Relaxed structures: P42/nmc HgI2(001) on P4/nmm SnO(001)

4 cells of HgI2(001) on 5 of SnO(001), with [010] along [120]; the film is strained by −3.6% and −3.6% in the plane and +4.5% along its normal. The learned potential PET-MAD placed the film on the substrate, for up to three pairs of terminations. DFT then relaxed up to 6 Å on each side of the interface, with the rest of the substrate held and the rest of the film rigid, and the same atoms of each slab alone.

The interface (16 Hg, 32 I, 50 O and 50 Sn atoms), relaxed in r2SCAN+rVV10:
148
Lattice="3.7972 7.5945 0 -7.5945 3.7972 0 0 0 61.44" pbc="T T F"
Sn -3.802 1.901 6.534
Sn -0.005 1.901 6.534
Sn -3.802 5.698 6.534
Sn -0.005 5.698 6.534
Sn -3.802 9.496 6.534
O -0.006 0.004 7.696
O -1.905 1.902 7.696
O -3.803 3.801 7.696
O -0.006 3.801 7.696
O -5.702 5.699 7.696
O -1.905 5.699 7.696
O 1.892 5.699 7.696
O -3.803 7.598 7.696
O -0.006 7.598 7.696
O -1.905 9.496 7.696
Sn -5.7 3.8 8.848
Sn -1.903 3.8 8.848
Sn 1.894 3.8 8.848
Sn -1.903 7.598 8.848
Sn 1.894 7.598 8.848
Sn -3.797 1.899 11.439
Sn 0 1.899 11.439
Sn -3.797 5.696 11.439
Sn 0 5.696 11.439
Sn -3.797 9.493 11.439
O 0 0 12.591
O -1.899 1.899 12.591
O -3.797 3.797 12.591
O 0 3.797 12.591
O -5.696 5.696 12.591
O -1.899 5.696 12.591
O 1.899 5.696 12.591
O -3.797 7.594 12.591
O 0 7.594 12.591
O -1.899 9.493 12.591
Sn -5.696 3.797 13.743
Sn -1.899 3.797 13.743
Sn 1.899 3.797 13.743
Sn -1.899 7.594 13.743
Sn 1.899 7.594 13.743
Sn -3.797 1.899 16.21
Sn 0 1.899 16.21
Sn -3.797 5.696 16.21
Sn 0 5.696 16.21
Sn -3.797 9.493 16.21
O 0 0 17.362
O -1.899 1.899 17.362
O -3.797 3.797 17.362
O 0 3.797 17.362
O -5.696 5.696 17.362
O -1.899 5.696 17.362
O 1.899 5.696 17.362
O -3.797 7.594 17.362
O 0 7.594 17.362
O -1.899 9.493 17.362
Sn -5.696 3.797 18.513
Sn -1.899 3.797 18.513
Sn 1.899 3.797 18.513
Sn -1.899 7.594 18.513
Sn 1.899 7.594 18.513
Sn -3.797 1.899 20.981
Sn 0 1.899 20.981
Sn -3.797 5.696 20.981
Sn 0 5.696 20.981
Sn -3.797 9.493 20.981
O 0 0 22.132
O -1.899 1.899 22.132
O -3.797 3.797 22.132
O 0 3.797 22.132
O -5.696 5.696 22.132
O -1.899 5.696 22.132
O 1.899 5.696 22.132
O -3.797 7.594 22.132
O 0 7.594 22.132
O -1.899 9.493 22.132
Sn -5.696 3.797 23.284
Sn -1.899 3.797 23.284
Sn 1.899 3.797 23.284
Sn -1.899 7.594 23.284
Sn 1.899 7.594 23.284
Sn -3.809 1.912 25.816
Sn 0.014 1.897 25.821
Sn -3.793 5.676 25.814
Sn 0.001 5.694 25.815
Sn -3.793 9.52 25.813
O -1.9 1.903 26.949
O -3.79 7.598 26.92
O -0.002 0.017 26.994
O -3.793 3.79 26.994
O 0.023 3.793 26.971
O -5.679 5.689 26.974
O -1.896 5.678 26.969
O 1.902 5.715 26.964
O -0.018 7.604 26.953
O -1.908 9.512 26.975
Sn -1.882 3.785 28.127
Sn -5.664 7.602 28.113
Sn -1.915 7.594 28.111
Sn 1.88 7.613 28.119
Sn -5.693 3.803 28.151
I -3.254 5.363 31.702
I -0.349 8.712 31.699
I 0.351 3.03 31.779
I -4.362 10.163 31.771
Hg -1.413 4.53 33.563
Hg -5.211 6.442 33.59
Hg 1.717 7.793 33.562
Hg -2.132 9.612 33.584
I -5.735 4.168 35.333
I 0.185 5.991 35.291
I -1.941 2.3 35.352
I -3.612 7.86 35.353
I 0.995 3.135 38.209
I -2.802 5.034 38.209
I 2.894 6.932 38.209
I -0.904 8.831 38.209
Hg 0.043 1.241 40.057
Hg -3.754 3.139 40.057
Hg 1.942 5.038 40.057
Hg -1.856 6.936 40.057
I -1.86 2.181 41.906
I -5.657 4.08 41.906
I 0.039 5.978 41.906
I -3.759 7.877 41.906
I 0.994 3.142 44.775
I -2.803 5.04 44.775
I 2.893 6.939 44.775
I -0.904 8.837 44.775
Hg -0.914 4.084 46.625
Hg -4.711 5.983 46.625
Hg 0.985 7.881 46.625
Hg -2.813 9.78 46.625
I -1.847 2.182 48.476
I -5.644 4.08 48.476
I 0.052 5.979 48.476
I -3.745 7.878 48.476
I 1.002 3.132 51.254
I -2.795 5.03 51.254
I 2.901 6.929 51.254
I -0.897 8.828 51.254
Hg 0.05 1.228 53.099
Hg -3.747 3.127 53.099
Hg 1.948 5.026 53.099
Hg -1.849 6.924 53.099
I -1.85 2.178 54.95
I -5.647 4.077 54.95
I 0.049 5.975 54.95
I -3.748 7.874 54.95

The strained slab of P42/nmc HgI2(001) alone (16 Hg and 32 I atoms), relaxed in r2SCAN+rVV10:
48
Lattice="3.7972 7.5945 0 -7.5945 3.7972 0 0 0 38.4" pbc="T T F"
I 0.385 3.302 7.617
I -3.415 5.202 7.619
I -0.427 8.454 7.619
I -4.223 10.354 7.619
Hg -1.4 0.701 9.37
Hg -5.195 2.603 9.367
Hg -1.44 5.463 9.372
Hg -5.235 7.368 9.369
I -2.125 2.538 11.135
I -5.923 4.438 11.133
I 0.464 5.99 11.134
I -3.328 7.889 11.131
I 0.978 3.128 14.023
I -2.819 5.027 14.023
I 2.877 6.925 14.023
I -0.92 8.824 14.023
Hg 0.026 1.234 15.871
Hg -3.771 3.132 15.871
Hg 1.925 5.031 15.871
Hg -1.872 6.929 15.871
I -1.877 2.174 17.72
I -5.674 4.072 17.72
I 0.022 5.971 17.72
I -3.775 7.87 17.72
I 0.977 3.134 20.589
I -2.82 5.033 20.589
I 2.876 6.932 20.589
I -0.921 8.83 20.589
Hg -0.931 4.077 22.44
Hg -4.728 5.976 22.44
Hg 0.968 7.874 22.44
Hg -2.829 9.773 22.44
I -1.864 2.175 24.29
I -5.661 4.073 24.29
I 0.035 5.972 24.29
I -3.762 7.871 24.29
I 0.985 3.125 27.069
I -2.812 5.023 27.069
I 2.884 6.922 27.069
I -0.913 8.821 27.069
Hg 0.033 1.221 28.913
Hg -3.764 3.12 28.913
Hg 1.932 5.019 28.913
Hg -1.865 6.917 28.913
I -1.867 2.171 30.764
I -5.664 4.07 30.764
I 0.032 5.968 30.764
I -3.765 7.867 30.764
